Relaxed crystal structures

Fe2Pt3Al (C2/m), relaxed in r2SCAN:
{"group": "C2/m", "cell": {"a": 8.306, "b": 3.889, "c": 5.377, "beta": 104.2}, "sites": [["Al", "2a", 0, 0, 0], ["Fe", "4i", 0.6778, 0, 0.3543], ["Pt", "2c", 0, 0, 0.5], ["Pt", "4i", 0.3442, 0, 0.1555]]}

Fe2Pt3Al (P21/m), relaxed in r2SCAN:
{"group": "P2_1/m", "cell": {"a": 4.54, "b": 5.616, "c": 6.632, "beta": 94.54}, "sites": [["Fe", "2e", 0.0074, 0.25, 0.9908], ["Fe", "2e", 0.2939, 0.25, 0.6884], ["Al", "2e", 0.6969, 0.25, 0.3243], ["Pt", "2b", 0.5, 0, 0], ["Pt", "4f", 0.2037, 0.0001, 0.348]]}

Fe2RhPt2Al (P2/m), relaxed in r2SCAN:
{"group": "P2/m", "cell": {"a": 4.394, "b": 2.901, "c": 6.605, "beta": 100.38}, "sites": [["Al", "1a", 0, 0, 0], ["Rh", "1e", 0.5, 0.5, 0], ["Fe", "2m", 0.6224, 0, 0.3476], ["Pt", "2n", 0.1172, 0.5, 0.3172]]}

Fe2Pt3Al (P2/m), relaxed in r2SCAN:
{"group": "P2/m", "cell": {"a": 4.551, "b": 2.798, "c": 6.625, "beta": 94.89}, "sites": [["Al", "1a", 0, 0, 0], ["Pt", "1e", 0.5, 0.5, 0], ["Fe", "2m", 0.6392, 0, 0.3486], ["Pt", "2n", 0.138, 0.5, 0.3225]]}

Fe2NiPt2Al (P2/m), relaxed in r2SCAN:
{"group": "P2/m", "cell": {"a": 4.516, "b": 2.753, "c": 6.432, "beta": 93.27}, "sites": [["Al", "1a", 0, 0, 0], ["Ni", "1e", 0.5, 0.5, 0], ["Fe", "2m", 0.6437, 0, 0.3376], ["Pt", "2n", 0.1499, 0.5, 0.3181]]}

Fe2Pd2PtAl (P2/m), relaxed in r2SCAN:
{"group": "P2/m", "cell": {"a": 4.5, "b": 2.814, "c": 6.627, "beta": 96.31}, "sites": [["Al", "1a", 0, 0, 0], ["Pt", "1e", 0.5, 0.5, 0], ["Fe", "2m", 0.6348, 0, 0.3486], ["Pd", "2n", 0.1312, 0.5, 0.3231]]}

Fe2Pt3Al (P-3m1), relaxed in r2SCAN:
{"group": "P-3m1", "cell": {"a": 5.412, "c": 6.713}, "sites": [["Fe", "1a", 0, 0, 0], ["Fe", "3e", 0.5, 0, 0], ["Al", "2d", "1/3", "2/3", 0.3577], ["Pt", "6i", 0.8342, 0.1658, 0.3172]]}
